Relaxed point defects in Y3IrO (Cmcm)

Each is one defect in a periodic cell, named by the atoms that it adds and removes. Nearby atoms may have rearranged, and its site needn't be the most stable one. Unless it was free, the lattice is the bulk crystal's, which may come from another functional.

One interstitial He atom (HeIr10O10Y30), relaxed in r2SCAN with the lattice free:
51
Lattice="0 0.0294 8.9697 9.3788 -6.1215 -0.0191 18.7577 0 0" pbc="T T T"
He 11.255 -6.081 0.079
Y 5.636 -1.692 0.59
Y 9.355 -1.656 0.608
Y 13.154 -1.656 0.608
Y 16.873 -1.692 0.59
Y 20.634 -1.992 0.709
Y 16.879 -5.363 2.222
Y 20.634 -5.353 2.219
Y 24.389 -5.363 2.222
Y 9.36 -5.349 2.179
Y 13.15 -5.349 2.179
Ir 11.255 -3.174 2.205
Ir 7.506 -3.171 2.285
Ir 15.004 -3.171 2.285
Ir 18.709 -3.21 2.272
Ir 22.558 -3.21 2.272
Y 5.625 -1.656 3.935
Y 9.371 -1.656 3.914
Y 13.139 -1.656 3.914
Y 16.884 -1.656 3.935
Y 20.634 -1.645 3.951
O 16.938 -6.105 4.461
O 20.634 -6.102 4.462
O 24.329 -6.105 4.461
O 0.067 0.01 4.478
O 3.685 0.01 4.478
Y 7.494 -4.437 5.003
Y 11.255 -4.449 4.971
Y 15.015 -4.437 5.003
Y 18.757 -4.438 5.029
Y 22.51 -4.438 5.029
Ir 5.621 -2.921 6.657
Ir 9.326 -2.884 6.658
Ir 13.184 -2.884 6.658
Ir 16.889 -2.921 6.657
Ir 20.634 -2.921 6.747
Y 7.498 -0.731 6.718
Y 11.255 -0.746 6.721
Y 15.012 -0.731 6.718
Y 3.766 -0.738 6.761
Y 18.744 -0.738 6.761
Y 11.255 -4.106 8.199
Y 7.493 -4.401 8.347
Y 15.017 -4.401 8.347
Y 18.73 -4.448 8.336
Y 22.538 -4.448 8.336
O 13.554 -6.091 8.944
O 27.714 -6.091 8.944
O 7.531 0.029 8.964
O 11.255 0.023 8.964
O 14.979 0.029 8.964

One interstitial H atom (HIr14O14Y42, net moment 1.6 μB), relaxed in r2SCAN with the lattice free:
71
Lattice="0 0 8.9956 13.0181 6.0886 0 26.0361 24.3543 0" pbc="T T T"
O 14.88 12.168 0.006
O 18.617 12.172 0.002
O 24.161 18.261 0.002
Y 7.43 4.419 0.578
Y 13.013 10.529 0.58
Y 16.747 10.529 0.58
Y 18.61 16.593 0.58
Y 22.329 16.597 0.578
Y 27.898 22.686 0.581
Y 37.185 28.77 0.58
Ir 5.574 2.922 2.245
Y 9.312 6.853 2.245
Y 13.041 6.861 2.245
Ir 11.167 9.011 2.245
Ir 14.88 9.038 2.245
Y 14.88 12.943 2.245
Y 18.61 12.957 2.245
Ir 16.743 15.119 2.245
Ir 20.467 15.114 2.245
Y 20.448 19.03 2.245
Y 24.168 19.046 2.245
Ir 26.035 21.207 2.245
Y 29.737 25.126 2.245
Ir 35.329 27.291 2.245
Y 7.43 4.419 3.911
Y 13.013 10.529 3.91
Y 16.747 10.529 3.91
Y 18.61 16.593 3.91
Y 22.329 16.597 3.911
Y 27.898 22.686 3.908
Y 37.185 28.77 3.91
O 9.315 6.086 4.493
O 14.88 12.168 4.483
O 18.617 12.172 4.487
O 20.445 18.264 4.493
O 24.161 18.261 4.487
O 26.11 24.354 4.509
O 29.685 24.354 4.509
Y 1.862 1.696 5.078
Y 11.176 7.75 5.076
Y 16.75 13.841 5.07
Y 20.479 13.839 5.075
Y 22.299 19.927 5.075
Y 26.027 19.929 5.07
Y 31.602 26.016 5.076
Ir 3.739 3.184 6.742
Y 9.305 5.317 6.742
Ir 13.003 9.272 6.742
Y 14.88 11.421 6.742
Y 18.612 11.419 6.742
Ir 18.615 15.314 6.742
Ir 22.33 15.326 6.742
Y 20.455 17.494 6.742
Y 24.165 17.508 6.742
Ir 27.898 21.34 6.742
Ir 24.163 21.402 6.742
Y 26.055 23.549 6.742
Y 29.741 23.549 6.742
H 27.898 24.677 6.742
Ir 33.465 27.503 6.742
Y 1.862 1.696 8.407
Y 11.176 7.75 8.408
Y 16.75 13.841 8.414
Y 20.479 13.839 8.409
Y 22.299 19.927 8.409
Y 26.027 19.929 8.414
Y 31.602 26.016 8.408
O 9.315 6.086 8.992
O 20.445 18.264 8.992
O 26.11 24.354 8.976
O 29.685 24.354 8.976

One interstitial C atom (CIr14O14Y42), relaxed in r2SCAN with the lattice free:
71
Lattice="0 0 9.0143 13.0288 6.0955 0 26.0577 24.3819 0" pbc="T T T"
O 9.28 6.101 0.008
O 18.6 12.192 0.016
O 20.514 18.292 0.008
O 24.224 18.288 0.016
Y 7.427 4.444 0.591
Y 13.027 10.577 0.608
Y 16.768 10.577 0.608
Y 18.649 16.612 0.587
Y 22.368 16.635 0.591
Y 27.926 22.747 0.602
Y 37.203 28.803 0.587
Ir 5.588 2.967 2.264
Y 12.948 6.776 2.264
Y 9.302 6.866 2.264
Ir 14.897 8.642 2.264
Ir 11.178 9.063 2.264
C 14.897 10.591 2.264
Y 14.897 12.973 2.264
Y 18.642 13.013 2.264
Ir 20.515 15.135 2.264
Ir 16.765 15.171 2.264
Y 20.492 19.057 2.264
Y 24.182 19.109 2.264
Ir 26.059 21.267 2.264
Y 29.876 25.063 2.264
Ir 35.338 27.326 2.264
Y 7.427 4.444 3.936
Y 13.027 10.577 3.92
Y 16.768 10.577 3.92
Y 18.649 16.612 3.94
Y 22.368 16.635 3.936
Y 27.926 22.747 3.926
Y 37.203 28.803 3.94
O 9.28 6.101 4.52
O 12.918 6.075 4.533
O 18.6 12.192 4.511
O 20.514 18.292 4.52
O 24.223 18.288 4.511
O 29.905 24.362 4.533
O 14.897 12.33 4.602
Y 1.869 1.652 5.095
Y 11.207 7.779 5.098
Y 16.733 13.9 5.106
Y 20.509 13.869 5.105
Y 22.315 19.964 5.105
Y 26.091 19.995 5.106
Y 31.617 26.065 5.098
Ir 3.709 3.193 6.771
Y 9.294 5.332 6.771
Ir 13.057 9.288 6.771
Y 18.603 11.443 6.771
Y 14.897 11.454 6.771
Ir 18.651 15.351 6.771
Ir 22.359 15.356 6.771
Y 20.501 17.523 6.771
Y 24.221 17.539 6.771
Ir 24.173 21.447 6.771
Ir 27.926 21.527 6.771
Y 26.036 23.599 6.771
Y 29.816 23.599 6.771
Ir 33.493 27.547 6.771
Y 1.869 1.652 8.447
Y 11.207 7.779 8.443
Y 16.733 13.9 8.435
Y 20.509 13.869 8.436
Y 22.315 19.964 8.436
Y 26.091 19.995 8.435
Y 31.617 26.065 8.443
O 14.897 12.33 8.939
O 12.918 6.075 9.008
O 29.905 24.362 9.008

One interstitial N atom (Ir14NO14Y42, net moment 0.6 μB), relaxed in r2SCAN with the lattice free:
71
Lattice="-0.0027 -0.0139 8.988 13.0474 6.1055 -0.0132 26.0941 24.4234 -0.0453" pbc="T T T"
O 13.012 6.106 0.047
O 14.842 12.221 0.04
O 20.494 18.315 0.015
O 24.19 18.319 0.018
N 29.785 24.433 0.02
O 9.358 6.116 0.055
O 18.61 12.162 0.055
Y 7.422 4.439 0.624
Y 13.037 10.542 0.601
Y 16.75 10.565 0.621
Y 18.558 16.646 0.624
Y 22.34 16.652 0.597
Y 27.984 22.779 0.59
Y 37.246 28.86 0.578
Ir 35.395 27.348 2.236
Ir 5.581 2.953 2.309
Y 9.313 6.896 2.285
Y 13.02 6.868 2.288
Ir 11.177 9.047 2.269
Ir 14.862 9.05 2.287
Y 14.861 12.993 2.279
Y 18.62 12.978 2.282
Ir 16.752 15.139 2.309
Ir 20.47 15.168 2.29
Y 20.477 19.084 2.271
Y 24.203 19.084 2.261
Ir 26.054 21.258 2.266
Y 29.796 25.205 2.266
Y 7.458 4.467 3.946
Y 13.024 10.536 3.947
Y 16.726 10.568 3.93
Y 18.604 16.621 3.942
Y 22.339 16.651 3.934
Y 27.937 22.762 3.944
Y 37.248 28.856 3.912
O 9.342 6.105 4.524
O 13.014 6.1 4.541
O 14.823 12.209 4.512
O 18.637 12.181 4.5
O 20.643 18.293 4.507
O 24.186 18.312 4.515
O 29.642 24.397 4.5
Y 1.852 1.662 5.128
Y 11.185 7.772 5.117
Y 16.732 13.872 5.096
Y 20.498 13.876 5.097
Y 22.329 19.98 5.09
Y 26.044 19.987 5.087
Y 31.662 26.226 5.12
O 31.675 24.725 6.648
Ir 33.605 27.697 6.719
Ir 3.624 3.282 6.769
Y 9.328 5.361 6.79
Ir 13.027 9.268 6.78
Y 18.616 11.429 6.765
Y 14.844 11.472 6.769
Ir 18.62 15.167 6.779
Ir 22.382 15.337 6.784
Y 20.452 17.465 6.763
Y 24.206 17.543 6.765
Ir 27.887 21.434 6.755
Ir 24.196 21.476 6.771
Y 26.063 23.644 6.764
Y 29.827 23.573 6.768
Y 16.725 13.854 8.439
Y 22.316 19.976 8.434
Y 26.048 19.987 8.435
Y 31.579 26.058 8.393
Y 1.896 1.632 8.487
Y 11.187 7.766 8.459
Y 20.494 13.867 8.451

One interstitial B atom (BIr14O14Y42, net moment 2 μB), relaxed in r2SCAN with the lattice free:
71
Lattice="0 0 9.0079 12.9863 6.1298 0 25.9727 24.5193 -0.0001" pbc="T T T"
O 9.267 6.076 0.007
O 14.836 12.241 0.017
O 18.586 12.248 0.016
O 20.4 18.377 0.016
O 24.151 18.371 0.017
O 29.72 24.465 0.007
Y 13 10.752 0.505
Y 7.372 4.433 0.595
Y 16.697 10.626 0.563
Y 18.629 16.693 0.595
Y 22.29 16.756 0.563
Y 27.941 22.76 0.575
Y 37.019 28.889 0.575
Ir 5.476 2.94 2.266
Y 13 6.395 2.266
Y 9.298 6.799 2.266
B 13 8.888 2.266
Ir 11.066 9.092 2.266
Ir 14.934 9.092 2.266
Y 18.604 13.036 2.266
Y 14.866 13.076 2.266
Ir 16.774 15.184 2.266
Ir 20.525 15.2 2.266
Y 20.382 19.166 2.266
Y 24.121 19.205 2.266
Ir 25.987 21.408 2.266
Y 29.689 25.189 2.266
Ir 35.2 27.444 2.266
Y 7.372 4.433 3.937
Y 18.629 16.693 3.937
Y 16.697 10.626 3.969
Y 13 10.752 4.027
Y 22.29 16.756 3.969
Y 27.941 22.76 3.957
Y 37.019 28.889 3.957
O 9.267 6.076 4.525
O 14.836 12.241 4.515
O 18.586 12.248 4.517
O 20.4 18.377 4.517
O 24.151 18.371 4.515
O 29.72 24.465 4.525
O 25.987 24.491 4.566
Y 1.807 1.681 5.054
Y 11.207 7.811 5.054
Y 16.791 13.917 5.107
Y 20.498 13.924 5.092
Y 22.196 20.047 5.107
Y 25.987 20.102 5.125
Y 31.475 26.184 5.092
Ir 3.683 3.155 6.77
Y 9.27 5.341 6.77
Ir 13 9.357 6.77
Y 14.873 11.523 6.77
Y 18.572 11.475 6.77
Ir 18.602 15.414 6.77
Ir 22.317 15.415 6.77
Y 20.415 17.605 6.77
Y 24.114 17.653 6.77
Ir 24.08 21.517 6.77
Ir 27.893 21.517 6.77
Y 25.987 23.682 6.77
Y 29.717 23.731 6.77
Ir 33.371 27.674 6.77
Y 16.791 13.917 8.433
Y 20.498 13.924 8.448
Y 22.196 20.047 8.433
Y 25.987 20.102 8.415
Y 31.475 26.184 8.448
Y 1.807 1.681 8.486
Y 11.207 7.811 8.486
O 25.987 24.491 8.974

One interstitial F atom (FIr14O14Y42, net moment 0.8 μB), relaxed in r2SCAN with the lattice free:
71
Lattice="0 0 8.9964 13.0361 6.1063 0 26.0722 24.4251 -0.0001" pbc="T T T"
O 14.916 12.218 0.023
O 18.581 12.218 0.023
Y 7.409 4.419 0.58
Y 16.749 10.412 0.556
Y 13.052 10.526 0.579
Y 18.632 16.631 0.57
Y 22.37 16.646 0.567
Y 27.902 22.738 0.57
Y 37.199 28.858 0.567
Ir 5.605 2.847 2.243
Y 12.998 6.842 2.243
Y 9.297 6.859 2.243
Ir 11.169 9.041 2.243
Ir 14.856 8.953 2.243
F 16.749 11.9 2.243
Y 14.851 13.094 2.243
Y 18.647 13.094 2.243
Ir 20.533 15.178 2.243
Ir 16.749 15.27 2.243
Y 20.499 19.055 2.243
Y 24.2 19.071 2.243
Ir 26 21.284 2.243
Y 29.785 25.16 2.243
Ir 35.365 27.36 2.243
Y 7.409 4.419 3.906
Y 16.749 10.412 3.929
Y 13.052 10.526 3.906
Y 18.632 16.631 3.915
Y 22.37 16.646 3.918
Y 27.902 22.738 3.915
Y 37.199 28.858 3.918
O 9.287 6.096 4.493
O 12.986 6.099 4.505
O 14.916 12.218 4.463
O 18.581 12.218 4.463
O 20.512 18.312 4.505
O 24.21 18.309 4.493
O 29.785 24.42 4.511
Y 1.837 1.62 5.084
Y 11.178 7.771 5.073
Y 16.749 13.888 5.09
Y 20.495 13.876 5.079
Y 22.32 19.984 5.073
Y 26.039 19.982 5.079
Y 31.66 26.045 5.084
Ir 3.713 3.148 6.741
Y 9.287 5.327 6.741
Ir 13.035 9.279 6.741
Y 14.904 11.438 6.741
Y 18.593 11.438 6.741
Ir 18.625 15.354 6.741
Ir 22.353 15.364 6.741
Y 20.495 17.519 6.741
Y 24.21 17.54 6.741
Ir 24.18 21.47 6.741
Ir 27.908 21.461 6.741
Y 26.038 23.625 6.741
Y 29.785 23.627 6.741
Ir 33.498 27.598 6.741
Y 1.837 1.62 8.398
Y 11.178 7.771 8.409
Y 16.749 13.888 8.392
Y 20.495 13.876 8.403
Y 22.32 19.984 8.409
Y 26.039 19.982 8.403
Y 31.66 26.045 8.398
O 9.287 6.096 8.989
O 12.986 6.099 8.977
O 20.512 18.312 8.977
O 24.21 18.309 8.989
O 29.785 24.42 8.97
